Relaxed structures from a DFT study of an ordered monolayer of the thiol C18H38S (R-SH → RS* + ½ H2, R = octadecyl) on bare Rh(111)

They can include metastable forms, forms that only their symmetry keeps from distorting, and reference structures, such as a clean host or a free molecule. Many lattices were held, and may come from another functional. Learned potentials proposed many of the starting structures, and made any amorphous part.

A slab (18 C, 37 H, 12 Rh and 1 S atoms), relaxed in rev-vdW-DF2 with the first 6 atoms held:
68
Lattice="0 4.6394 0 -4.0178 -2.3197 0 0 0 48" pbc="T T F"
Rh -1.339 -0.773 1
Rh -2.679 1.546 1
Rh 0 1.546 1
Rh -2.679 -1.547 3.187
Rh -1.339 0.773 3.187
Rh 0 3.093 3.187
Rh -1.334 2.317 5.339
Rh -4.016 -2.319 5.382
Rh -2.674 -0.006 5.379
Rh -2.681 1.541 7.509
Rh -4.016 -0.78 7.608
Rh -1.342 -0.773 7.602
S -0.962 2.538 9.426
H -3.706 1.971 10.547
H -2.88 0.385 10.646
C -3.851 0.898 10.751
C -0.497 2.955 12.096
H -1.49 3.444 12.113
H -0.694 1.869 12.198
H -3.521 2.205 13.222
H -2.693 0.644 13.276
C -3.695 1.114 13.297
C -0.37 3.108 14.621
H -1.38 3.565 14.625
H -0.539 2.014 14.68
H -3.465 2.342 15.818
H -2.612 0.795 15.862
C -3.624 1.246 15.862
H -0.484 2.109 17.199
C -0.323 3.206 17.163
H -1.336 3.655 17.158
H -2.583 0.885 18.427
C -3.598 1.329 18.422
H -3.445 2.427 18.393
H -0.463 2.173 19.735
C -0.306 3.27 19.712
H -1.321 3.717 19.707
H -2.571 0.945 20.983
C -3.589 1.383 20.98
H -3.443 2.482 20.964
H -0.437 2.205 22.28
C -0.298 3.305 22.264
H -1.32 3.735 22.256
H -2.571 0.997 23.546
C -3.594 1.424 23.537
H -3.46 2.524 23.523
H -0.434 2.236 24.832
C -0.305 3.337 24.817
H -1.331 3.757 24.805
H -2.582 1.042 26.105
C -3.609 1.461 26.093
H -3.483 2.562 26.079
H -0.451 2.269 27.383
C -0.321 3.37 27.372
H -1.346 3.793 27.361
C -3.622 1.49 28.648
H -3.492 2.591 28.636
H -2.597 1.068 28.658
H -0.46 2.299 29.943
C -0.333 3.4 29.928
H -1.359 3.819 29.918
H -3.508 -2.013 31.182
H -2.608 1.11 31.207
C -3.633 1.527 31.203
H -1.363 -0.777 32.512
H -0.448 2.338 32.545
C -0.346 3.435 32.481
H -3.829 1.456 33.381

A slab (18 C, 37 H, 12 Rh and 1 S atoms), relaxed in rev-vdW-DF2 with the first 6 atoms held:
68
Lattice="0 4.6394 0 -4.0178 -2.3197 0 0 0 48" pbc="T T F"
Rh -1.339 -0.773 1
Rh -2.679 1.546 1
Rh 0 1.546 1
Rh -2.679 -1.547 3.187
Rh -1.339 0.773 3.187
Rh 0 3.093 3.187
Rh -4.003 2.32 5.349
Rh -2.664 0.005 5.369
Rh -1.323 2.32 5.369
Rh -1.331 3.864 7.507
Rh -2.686 1.537 7.598
Rh -0.009 1.534 7.594
S -3.051 2.876 9.422
H -0.296 3.424 10.529
H -1.167 0.349 10.586
C -0.187 4.503 10.724
H -2.582 2.011 12.134
C -3.585 2.478 12.084
H -3.417 -1.071 12.179
H -1.413 0.143 13.226
H -0.583 3.221 13.182
C -0.412 4.312 13.266
H -2.757 1.845 14.628
C -3.762 2.312 14.604
H -3.586 -1.235 14.669
H -1.547 -0.009 15.808
H -0.695 3.081 15.786
C -0.536 4.177 15.831
C -3.862 2.222 17.144
H -3.709 -1.32 17.181
H -2.846 1.778 17.158
H -1.623 -0.099 18.38
H -0.753 3.002 18.37
C -0.606 4.1 18.394
H -3.787 -1.364 19.714
H -2.898 1.748 19.703
C -3.921 2.175 19.693
H -1.67 -0.152 20.944
H -0.787 2.956 20.936
C -0.649 4.056 20.953
C -3.958 2.138 22.247
H -3.814 -1.402 22.261
H -2.939 1.702 22.259
H -1.706 -0.174 23.503
H -0.831 2.93 23.498
C -0.687 4.029 23.511
H -3.843 -1.429 24.813
H -2.97 1.675 24.805
C -3.988 2.111 24.801
H -1.727 -0.198 26.07
H -0.852 2.906 26.062
C -0.708 4.005 26.071
H -3.87 -1.446 27.367
H -2.98 1.666 27.354
C -4.004 2.093 27.356
H -1.74 -0.24 28.624
H -0.842 2.878 28.621
C -0.715 3.979 28.628
H -3.888 -1.459 29.917
H -2.993 1.657 29.919
C 0 4.399 29.913
H -1.754 -0.24 31.176
H -0.867 2.874 31.177
C -0.733 3.973 31.186
H -3.909 -1.468 32.509
H -3.018 1.633 32.514
C -0.01 4.395 32.464
H -0.558 4.081 33.365

A slab (18 C, 37 H, 12 Rh and 1 S atoms), relaxed in rev-vdW-DF2 with the first 6 atoms held:
68
Lattice="0 4.6394 0 -4.0178 -2.3197 0 0 0 48" pbc="T T F"
Rh -1.339 -0.773 1
Rh -2.679 1.546 1
Rh 0 1.546 1
Rh -2.679 -1.547 3.187
Rh -1.339 0.773 3.187
Rh 0 3.093 3.187
Rh -1.337 2.32 5.338
Rh -2.675 0.002 5.379
Rh 0 4.633 5.384
Rh -4.004 -0.775 7.512
Rh -1.333 -0.765 7.614
Rh -2.668 1.541 7.599
S -1.654 2.494 9.405
H -3.65 -1.128 10.394
C -2.838 2.881 10.786
H -3.261 1.896 11.053
H -1.874 -0.069 11.744
C -2.113 -1.126 11.968
H -1.141 3.006 12.119
H -3.913 -0.752 13.13
C -2.928 -1.241 13.259
H -3.148 2.327 13.439
H -2.079 0.426 14.364
C -2.223 -0.665 14.487
H -1.205 3.542 14.558
H -3.986 -0.49 15.739
C -2.978 -0.948 15.786
H -3.151 2.599 15.869
C -2.256 -0.463 17.043
H -2.114 0.636 16.992
H -1.237 3.742 17.069
C -2.993 -0.825 18.332
H -4.008 -0.379 18.315
H -3.15 2.717 18.366
C -2.265 -0.381 19.601
H -2.125 0.718 19.581
H -1.245 3.825 19.609
C -2.994 -0.778 20.885
H -4.013 -0.34 20.88
H -3.141 2.763 20.898
C -2.266 -0.351 22.159
H -2.129 0.75 22.154
H -1.244 3.86 22.158
C -2.989 -0.769 23.438
H -4.011 -0.339 23.441
H -3.128 2.77 23.436
C -2.26 -0.355 24.716
H -2.122 0.745 24.721
H -1.239 3.854 24.711
C -2.985 -0.782 25.992
H -4.007 -0.354 25.995
H -3.122 2.757 25.985
C -2.26 -0.371 27.273
H -2.121 0.729 27.28
H -1.239 3.837 27.273
C -2.993 -0.798 28.545
H -4.012 -0.364 28.542
H -3.135 2.742 28.535
C -2.274 -0.392 29.831
H -2.134 0.707 29.843
H -1.253 3.815 29.835
C -3.012 -0.824 31.099
H -0.014 1.926 31.089
H -3.15 2.718 31.083
C -2.292 -0.414 32.383
H -2.172 0.682 32.438
H -1.283 3.782 32.431
H -2.844 -0.736 33.279

A slab (36 C, 74 H, 28 Rh and 2 S atoms), relaxed in rev-vdW-DF2 with the first 14 atoms held:
140
Lattice="-6.6964 -6.9591 0 4.0178 -2.3197 0 0 0 48" pbc="T T F"
Rh -2.678 -7.732 1
Rh -4.018 -5.413 1
Rh -1.339 -5.413 1
Rh -2.679 -3.093 1
Rh 0 -3.093 1
Rh 2.679 -3.093 1
Rh 1.339 -0.773 1
Rh -5.357 -6.186 3.187
Rh -2.678 -6.186 3.187
Rh 0 -6.186 3.187
Rh -1.339 -3.866 3.187
Rh 1.339 -3.866 3.187
Rh 0 -1.546 3.187
Rh 2.679 -1.546 3.187
Rh -4.018 -6.962 5.336
Rh -1.341 -2.323 5.349
Rh -1.341 -6.959 5.374
Rh -2.681 -4.637 5.381
Rh 0.007 -4.637 5.373
Rh 1.337 -2.33 5.369
Rh 0.003 -0.009 5.359
Rh -1.318 -5.418 7.501
Rh 2.669 -3.079 7.51
Rh -2.668 -7.737 7.568
Rh -4.021 -5.377 7.611
Rh -2.677 -3.089 7.624
Rh 0.003 -3.067 7.617
Rh 1.344 -0.784 7.561
S -4.12 -6.894 9.304
S -1.332 -2.857 9.478
H -1.286 -5.284 9.843
H -6.306 -6.917 10.36
C -1.222 -4.395 10.508
C -5.29 -7.025 10.769
H 1.499 -2.222 10.774
H -0.205 -4.381 10.938
H -3.292 -4.457 11.099
H -5.056 -6.159 11.41
C 1.605 -1.388 11.495
C -2.298 -4.437 11.584
H -4.064 -8.4 11.9
H -2.231 -6.575 11.869
H -2.256 -3.512 12.192
H -0.428 -1.592 12.204
C -2.122 -5.661 12.487
C 0.591 -1.549 12.634
H -1.086 -5.676 12.878
H 0.818 -3.692 12.862
H -4.139 -5.716 13.287
H 0.617 -0.649 13.281
C 0.841 -2.786 13.499
C -3.098 -5.72 13.661
H -2.932 -7.86 13.925
H 1.864 -2.738 13.92
H -1.192 -2.988 14.215
H -2.993 -4.803 14.273
C -2.884 -6.946 14.55
C -0.17 -2.931 14.637
H 0.044 -5.067 14.916
H -1.859 -6.919 14.969
H -4.919 -7.125 15.265
H -0.15 -2.014 15.258
C 0.077 -4.146 15.532
C -3.897 -7.067 15.688
H 1.103 -4.094 15.947
H 3.038 -2.238 15.977
H -3.875 -6.143 16.3
H -1.953 -4.327 16.263
C -3.654 -8.275 16.592
C -0.928 -4.267 16.677
H -2.638 -8.208 17.029
H -0.699 -6.397 16.981
H -0.902 -3.34 17.284
H 0.999 -1.52 17.277
C -0.68 -5.469 17.588
C 2.014 -1.452 17.714
H 0.341 -5.405 18.012
H 2.25 -3.581 18.013
H -4.678 -7.487 18.326
H -2.717 -5.657 18.298
C 2.258 -2.656 18.623
C -1.697 -5.591 18.724
H -1.452 -7.717 19.038
H 3.273 -2.588 19.059
H -1.681 -4.661 19.327
H 0.215 -2.861 19.312
C -1.451 -6.788 19.642
C 1.23 -2.786 19.748
H -0.437 -6.713 20.08
H 1.481 -4.911 20.066
H -3.497 -6.986 20.325
H 1.232 -1.856 20.351
C 1.479 -3.98 20.668
C -2.482 -6.914 20.763
H -6.264 -6.721 21.083
H 2.494 -3.901 21.105
H -2.479 -5.985 21.367
H -0.564 -4.188 21.356
C -2.243 -8.11 21.685
C 0.451 -4.108 21.792
H -5.247 -5.719 22.125
H -3.316 -3.913 22.115
H -4.291 -8.297 22.364
H 0.45 -3.176 22.392
C 0.703 -5.3 22.715
C -3.277 -8.229 22.805
H -2.299 -2.901 23.148
H -0.379 -1.079 23.135
H -3.269 -7.298 23.406
H -1.338 -5.502 23.412
C 3.65 -2.465 23.732
C -0.321 -5.425 23.843
H -6.051 -7.037 24.173
H -4.114 -5.232 24.161
H -0.317 -4.494 24.444
H 1.6 -2.646 24.407
C -4.085 -4.301 24.762
C 2.612 -2.567 24.851
H -3.058 -4.237 25.17
H -1.169 -2.367 25.225
H 2.613 -1.623 25.432
H -2.096 -6.762 25.505
C -1.177 -1.421 25.803
C -1.067 -6.733 25.913
H -4.899 -6.55 26.171
H -0.172 -1.336 26.26
H 0.783 -3.901 26.447
H -1.011 -5.819 26.537
C -4.858 -5.639 26.799
C 1.786 -3.835 26.907
H -3.835 -5.604 27.217
H -2.05 -3.655 27.293
H -2.886 -8.124 27.545
H 1.79 -2.894 27.49
C -2.019 -2.701 27.847
C -1.856 -8.076 27.936
H -1.04 -2.641 28.35
H -5.702 -6.659 28.544
H -1.797 -7.204 28.608
H 1.222 -5.064 28.628

A slab (36 C, 74 H, 28 Rh and 2 S atoms), relaxed in rev-vdW-DF2 with the first 14 atoms held:
140
Lattice="-6.6964 -6.9591 0 4.0178 -2.3197 0 0 0 48" pbc="T T F"
Rh -2.678 -7.732 1
Rh -4.018 -5.413 1
Rh -1.339 -5.413 1
Rh -2.679 -3.093 1
Rh 0 -3.093 1
Rh 2.679 -3.093 1
Rh 1.339 -0.773 1
Rh -5.357 -6.186 3.187
Rh -2.678 -6.186 3.187
Rh 0 -6.186 3.187
Rh -1.339 -3.866 3.187
Rh 1.339 -3.866 3.187
Rh 0 -1.546 3.187
Rh 2.679 -1.546 3.187
Rh -6.691 -6.955 5.343
Rh 1.341 -2.325 5.349
Rh -4.01 -6.952 5.358
Rh -1.339 -6.948 5.39
Rh -2.675 -4.631 5.356
Rh 0.007 -4.643 5.373
Rh -1.335 -2.318 5.375
Rh -4.041 -5.412 7.509
Rh 0.025 -3.091 7.508
Rh 1.345 -0.781 7.499
Rh -2.671 -7.728 7.625
Rh -1.354 -5.418 7.627
Rh -2.685 -3.092 7.619
Rh 2.665 -3.1 7.606
S 3.615 -2.128 9.431
S -1.814 -4.119 9.479
H -3.903 -5.364 9.786
H -4.764 -7.559 10.314
C -3.094 -5.019 10.47
H 0.787 -2.775 10.567
C 2.487 -1.452 10.734
H -2.579 -5.918 10.85
H -0.172 -5.618 11.184
C 1.542 -2.489 11.324
H -3.517 -8.034 11.508
C -3.676 -4.185 11.601
H 2.094 -3.412 11.584
H -1.416 -7.75 11.76
H -2.864 -3.802 12.248
H 0.319 -0.986 12.286
C -4.641 -5.039 12.428
H -0.873 -3.184 12.6
C 0.87 -1.903 12.57
H -4.105 -5.934 12.8
H -1.821 -5.753 13.264
C -0.076 -2.857 13.295
H 1.653 -1.572 13.282
C -1.258 -6.639 13.615
H 0.472 -3.776 13.584
H -2.982 -7.938 13.763
H -1.252 -1.303 14.236
H -0.463 -6.243 14.276
C -2.177 -7.555 14.42
C -0.69 -2.21 14.537
H -5.628 -6.131 14.742
H -2.421 -3.499 14.69
H 0.125 -1.848 15.196
H -3.362 -5.986 15.33
C -1.605 -3.13 15.341
C -2.8 -6.887 15.643
H -1.043 -4.03 15.656
H -4.535 -8.174 15.767
H -1.996 -6.519 16.31
H 1.252 -3.865 16.255
C -3.721 -7.817 16.429
C -2.205 -2.447 16.571
H -3.161 -8.725 16.729
H 0.08 -6.049 16.742
H -1.386 -2.076 17.218
H -4.885 -6.251 17.367
C -3.119 -3.357 17.389
C -4.326 -7.159 17.667
H -2.558 -4.257 17.706
H 0.631 -1.478 17.807
H -3.511 -6.802 18.327
H -0.257 -4.087 18.302
C 1.451 -1.124 18.462
C 0.302 -4.991 18.617
H -1.438 -6.265 18.784
H 2.009 -2.034 18.761
H 1.12 -4.623 19.266
H -2.376 -8.828 19.403
C -0.617 -5.9 19.432
C -5.837 -7.417 19.703
H -4.076 -4.485 19.744
H -0.881 -1.731 19.863
H -5.014 -7.06 20.353
H -1.766 -4.313 20.356
C -0.056 -1.374 20.511
C -1.209 -5.22 20.665
H -2.952 -6.49 20.831
H 0.501 -2.283 20.811
H -0.388 -4.858 21.314
C -2.128 -6.131 21.478
H 2.821 -2.111 21.45
H -1.571 -7.038 21.784
C -0.639 -0.7 21.751
H 1.635 -4.286 21.921
H -3.274 -4.546 22.41
H 0.187 -0.343 22.397
C 2.464 -3.932 22.565
C -2.714 -5.452 22.715
H -4.458 -6.72 22.902
H -0.997 -2.524 22.861
H -1.888 -5.089 23.358
C -3.625 -6.362 23.538
H 1.338 -2.346 23.516
H -3.066 -7.271 23.836
C 1.887 -3.261 23.81
H 0.132 -4.512 23.966
H -0.733 -7.094 24.487
H 2.717 -2.916 24.458
C 0.966 -4.175 24.614
C -4.19 -5.681 24.784
H -2.504 -2.776 24.895
H -5.95 -6.919 25.015
H -3.351 -5.321 25.412
C -5.088 -6.585 25.626
H -0.141 -2.592 25.594
H -4.536 -7.507 25.895
C 0.395 -3.521 25.871
H -1.38 -4.74 25.99
H 1.226 -3.202 26.53
H -2.128 -7.31 26.634
C -0.545 -4.439 26.651
C -5.599 -5.914 26.902
H -0.013 -5.374 26.905
H 3.327 -2.497 27.158
H -4.734 -5.588 27.51
C -6.499 -6.826 27.734
H -1.639 -2.864 27.694
C -1.098 -3.798 27.922
H 0.73 -0.784 28.035
H -1.796 -4.471 28.447
H -2.835 -8.646 28.65
H -0.285 -3.547 28.623

A slab (36 C, 74 H, 28 Rh and 2 S atoms), relaxed in rev-vdW-DF2 with the first 14 atoms held:
140
Lattice="-6.6964 -6.9591 0 4.0178 -2.3197 0 0 0 48" pbc="T T F"
Rh -2.678 -7.732 1
Rh -4.018 -5.413 1
Rh -1.339 -5.413 1
Rh -2.679 -3.093 1
Rh 0 -3.093 1
Rh 2.679 -3.093 1
Rh 1.339 -0.773 1
Rh -5.357 -6.186 3.187
Rh -2.678 -6.186 3.187
Rh 0 -6.186 3.187
Rh -1.339 -3.866 3.187
Rh 1.339 -3.866 3.187
Rh 0 -1.546 3.187
Rh 2.679 -1.546 3.187
Rh -1.339 -2.325 5.349
Rh -4.02 -6.972 5.374
Rh -1.336 -6.971 5.371
Rh -2.683 -4.656 5.35
Rh -0.007 -4.646 5.356
Rh 1.348 -2.331 5.373
Rh 0 -0.008 5.353
Rh -2.682 -7.729 7.499
Rh -2.704 -3.061 7.502
Rh 0.013 -3.121 7.513
Rh -5.358 -7.714 7.611
Rh -4.019 -5.404 7.609
Rh -1.348 -5.37 7.621
Rh 2.685 -3.097 7.61
S 0.013 -1.156 9.444
S -2.692 -5.455 9.478
H 1.112 -5.32 9.728
H -2.886 -8.086 10.065
C -2.903 -3.876 10.42
C -2.793 -9.021 10.644
H 0.095 -6.262 10.842
H -4.707 -6.448 11.039
H -0.864 -3.524 11.018
H 2.947 -2.23 11.172
C -1.845 -3.7 11.495
C -5.634 -6.646 11.608
H 1.679 -3.937 11.811
H -5.498 -7.626 12.105
H -1.995 -6.909 12.144
H -1.753 -4.628 12.092
C -2.204 -2.534 12.419
C -1.837 -7.875 12.662
H 0.83 -5.05 12.889
H -0.187 -2.057 13.038
H -3.773 -5.169 13.141
H -2.778 -8.08 13.209
C -1.162 -2.288 13.507
C -4.714 -5.407 13.672
H 2.29 -2.554 13.898
H -1.005 -3.223 14.081
H -4.536 -6.376 14.18
H -1.167 -5.683 14.199
C 2.467 -3.487 14.47
C -0.99 -6.648 14.716
H 1.498 -3.733 14.948
H 0.462 -0.651 15.073
H -1.942 -6.888 15.228
H -2.955 -3.885 15.26
C -0.502 -0.911 15.551
C -3.909 -4.137 15.763
H -3.764 -8.149 15.984
H -0.315 -1.852 16.108
H -3.728 -5.095 16.29
H -0.422 -4.416 16.251
C 3.122 -2.132 16.538
C -0.237 -5.371 16.784
H 2.16 -2.395 17.019
H -5.574 -6.259 17.135
H -1.195 -5.625 17.278
H -2.222 -2.568 17.361
C -2.519 -8.843 17.616
C 0.837 -5.148 17.85
H -3.097 -6.805 18.065
H 0.35 -0.509 18.164
H 0.272 -3.11 18.313
H -2.994 -3.778 18.39
C -2.906 -7.751 18.612
C 0.463 -4.058 18.856
H -3.868 -8.015 19.094
H -0.887 -7.245 19.208
H -0.498 -4.321 19.341
H 2.485 -3.554 19.448
C -1.849 -7.509 19.689
C 1.524 -3.819 19.93
H -2.425 -5.471 20.139
H -5.678 -6.135 20.235
H 0.943 -1.782 20.383
H -2.304 -2.445 20.476
C -2.235 -6.417 20.686
C 1.137 -2.727 20.929
H -3.197 -6.681 21.167
H -0.216 -5.91 21.286
H 0.176 -2.994 21.412
H 3.155 -2.216 21.524
C -1.179 -6.175 21.765
C 2.194 -2.481 22.005
H -1.758 -4.137 22.213
H -0.992 -7.12 22.312
H -5.082 -7.402 22.455
H 2.385 -3.425 22.554
C -1.57 -5.083 22.761
C 1.805 -1.388 23.002
H -2.533 -5.348 23.239
H 0.447 -4.577 23.368
H 0.844 -1.654 23.483
H -2.872 -7.84 23.601
C -0.518 -4.839 23.843
C -3.835 -8.104 24.08
H -1.094 -2.8 24.284
H -0.333 -5.784 24.393
H -4.405 -6.066 24.535
H 3.05 -2.091 24.626
C -0.913 -3.745 24.835
C -4.224 -7.015 25.079
H -1.881 -4.006 25.305
H -5.191 -7.278 25.55
H 1.103 -3.251 25.457
H -2.211 -6.511 25.699
C 0.131 -3.502 25.925
C -3.177 -6.783 26.168
H -0.416 -1.454 26.344
H 0.303 -4.443 26.484
H -3.755 -4.753 26.636
H -2.991 -7.734 26.706
C -0.261 -2.396 26.906
C -3.577 -5.704 27.175
H -1.239 -2.64 27.359
H -4.545 -5.976 27.634
H 1.763 -1.924 27.58
H -1.556 -5.204 27.837
C 0.777 -2.175 28.007
C -2.531 -5.487 28.268
H 0.904 -3.085 28.617
H 0.484 -1.356 28.683
H -2.377 -6.408 28.855
H -2.833 -4.691 28.968

A slab (18 C, 37 H, 16 Rh and 1 S atoms), relaxed in rev-vdW-DF2 with the first 8 atoms held:
72
Lattice="2.6785 4.6394 0 -5.3571 0 0 0 0 48" pbc="T T F"
Rh -2.679 1.546 1
Rh 0 1.546 1
Rh -1.339 3.866 1
Rh 1.339 3.866 1
Rh -4.018 0.773 3.187
Rh -1.339 0.773 3.187
Rh -2.679 3.093 3.187
Rh 0 3.093 3.187
Rh -5.351 0.003 5.368
Rh -1.338 2.318 5.396
Rh 1.341 2.324 5.354
Rh 0.004 4.639 5.353
Rh -2.666 1.554 7.51
Rh 1.315 3.852 7.517
Rh -0.015 1.545 7.637
Rh -1.347 3.852 7.626
S -4.511 0.473 9.476
H 1.323 4.098 9.906
H -2.416 2.302 10.442
C 2.217 4.324 10.525
C -2.611 3.073 11.212
H -0.745 0.466 11.252
H -1.638 3.292 11.693
H 0.774 2.388 11.775
H -3.032 0.468 12.142
C -3.598 2.549 12.257
C -3.141 1.249 12.919
H 1.6 3.322 13.033
H -2.131 1.393 13.353
H 0.248 0.638 13.582
H -0.909 3.301 13.899
C -4.094 0.765 14.011
C -0.981 4.094 14.668
H -4.192 1.549 14.786
H 0.043 4.212 15.075
H -2.946 3.538 15.385
H -1.459 1.524 15.645
C -1.917 3.635 15.786
C -1.5 2.31 16.424
H -1.971 4.419 16.566
H -0.466 2.401 16.812
H -3.462 1.78 17.169
H 0.679 4.381 17.392
C -2.425 1.858 17.553
C -2.018 0.523 18.176
H -2.454 2.637 18.34
H -0.978 0.597 18.551
H -3.976 0.013 18.944
H 0.147 2.596 19.149
C -2.934 0.079 19.316
C 0.144 3.377 19.933
H -2.945 0.857 20.104
H 1.188 3.441 20.3
H -1.813 2.885 20.718
H -0.386 0.817 20.921
C -0.768 2.944 21.081
C -0.375 1.603 21.701
H -0.767 3.725 21.866
H 0.673 1.658 22.057
H -2.328 1.132 22.507
H 1.756 3.693 22.716
C -1.279 1.185 22.861
C 1.788 4.486 23.488
H -1.264 1.972 23.639
H -2.516 4.532 23.828
H -0.153 4.034 24.326
H -4.093 1.935 24.544
C 0.899 4.084 24.666
C 1.302 2.747 25.288
H -1.747 0.24 25.434
H -3.023 2.788 25.677
H 0.641 2.469 26.124

A slab (18 C, 37 H, 16 Rh and 1 S atoms), relaxed in rev-vdW-DF2 with the first 8 atoms held:
72
Lattice="-2.6785 -4.6394 0 4.0178 -2.3197 0 0 0 48" pbc="T T F"
Rh 1.339 -5.413 1
Rh 0 -3.093 1
Rh 2.679 -3.093 1
Rh 1.339 -0.773 1
Rh -1.339 -3.866 3.187
Rh 1.339 -3.866 3.187
Rh 0 -1.547 3.187
Rh 2.679 -1.547 3.187
Rh -2.675 -4.639 5.35
Rh 0.006 -4.639 5.355
Rh -1.336 -2.319 5.383
Rh 1.345 -2.322 5.356
Rh -1.327 -5.416 7.504
Rh 0.007 -3.093 7.513
Rh 1.35 -5.391 7.609
Rh 2.671 -3.111 7.613
S 0.974 -6.742 9.409
H -0.024 -3.987 10.277
H 1.479 -1.536 10.365
C -0.163 -6.09 10.723
C 0.186 -4.666 11.129
H 1.272 -4.585 11.327
H 2.659 -2.155 11.563
H -0.51 -2.103 12.001
H -1.69 -4.328 12.15
C -0.608 -4.236 12.363
C -0.297 -2.813 12.825
H 0.787 -2.721 13.03
H -0.405 -4.941 13.194
H 3.065 -2.592 13.799
H 1.848 -4.809 13.864
C -1.084 -2.418 14.074
C 3.261 -3.339 14.595
H 0.328 -0.949 14.807
H -0.888 -3.159 14.875
H -0.079 -5.457 15.577
H 1.386 -3.033 15.633
C 2.471 -2.962 15.847
C 0.117 -6.204 16.373
H 1.201 -6.132 16.587
H 2.667 -3.708 16.642
H -0.563 -3.682 17.35
H 0.92 -1.266 17.413
C 2.005 -1.188 17.625
C -0.356 -4.426 18.147
H 0.729 -4.346 18.352
H 2.206 -1.93 18.423
H -1.046 -1.908 19.128
H -2.226 -4.14 19.201
C -1.141 -4.053 19.404
C -0.829 -2.65 19.923
H 0.257 -2.563 20.123
H -0.927 -4.794 20.2
H 2.493 -2.455 20.918
H 1.322 -4.692 20.986
C 2.408 -4.602 21.184
C 2.717 -3.2 21.708
H -0.214 -0.79 21.902
H -1.39 -3.025 21.977
H -0.658 -5.332 22.736
H 0.857 -2.93 22.781
C 1.943 -2.843 22.977
C 2.256 -1.447 23.514
H 0.666 -5.998 23.695
H 2.166 -3.594 23.761
H -1.073 -3.573 24.584
H 0.412 -1.183 24.611
C 1.5 -1.104 24.798
C -0.846 -4.351 25.333
H 0.227 -4.266 25.576
H 1.73 -1.863 25.568
H -1.418 -4.116 26.244

A slab (18 C, 37 H, 16 Rh and 1 S atoms), relaxed in rev-vdW-DF2 with the first 8 atoms held:
72
Lattice="2.6785 4.6394 0 -5.3571 0 0 0 0 48" pbc="T T F"
Rh -2.679 1.546 1
Rh 0 1.546 1
Rh -1.339 3.866 1
Rh 1.339 3.866 1
Rh -4.018 0.773 3.187
Rh -1.339 0.773 3.187
Rh -2.679 3.093 3.187
Rh 0 3.093 3.187
Rh -0.006 0.003 5.368
Rh -1.343 2.323 5.352
Rh 1.338 2.317 5.398
Rh -0.003 4.637 5.358
Rh -2.695 1.551 7.51
Rh -1.32 3.853 7.519
Rh 0.001 1.55 7.627
Rh 1.354 3.847 7.647
S -0.826 0.473 9.486
H -1.276 4.108 9.845
H -3.926 1.93 10.491
C -2.039 4.572 10.506
C -4.165 1.149 11.241
H -2.413 3.796 11.197
H -3.204 0.868 11.714
H -0.76 1.873 11.839
H 0.805 3.774 12.162
C 0.232 1.698 12.299
C 0.708 2.997 12.945
H 0.075 0.93 13.082
H -3.633 2.856 13.366
H -1.251 3.614 13.622
H -2.4 0.952 13.915
C -0.232 3.491 14.044
C -2.472 0.165 14.69
H -0.324 2.711 14.825
H -1.448 0.049 15.097
H -4.437 0.725 15.402
H -2.95 2.74 15.657
C -3.408 0.63 15.804
C -2.992 1.957 16.438
H -0.784 4.489 16.588
H -1.959 1.867 16.83
H 0.401 2.485 17.178
H 1.86 4.527 17.404
C -3.92 2.409 17.564
C 1.841 3.745 18.187
H -3.949 1.631 18.351
H -2.475 3.672 18.563
H -0.119 4.245 18.956
H -1.363 1.668 19.165
C 0.924 4.184 19.327
C -1.362 0.885 19.947
H 0.916 3.404 20.113
H -0.316 0.826 20.311
H -3.319 1.36 20.738
H -1.903 3.439 20.939
C -2.272 1.31 21.098
C -1.886 2.652 21.718
H -2.262 0.528 21.881
H -0.836 2.603 22.071
H 1.518 3.11 22.529
H 0.241 0.557 22.739
C -2.789 3.063 22.881
C -2.405 4.402 23.51
H -2.767 2.275 23.657
H -1.352 4.357 23.851
H -1.67 0.205 24.347
H -0.252 2.309 24.568
C -0.617 0.16 24.687
C -0.219 1.496 25.312
H 2.097 4.003 25.453
H 0.809 1.455 25.708
H -0.887 1.774 26.143
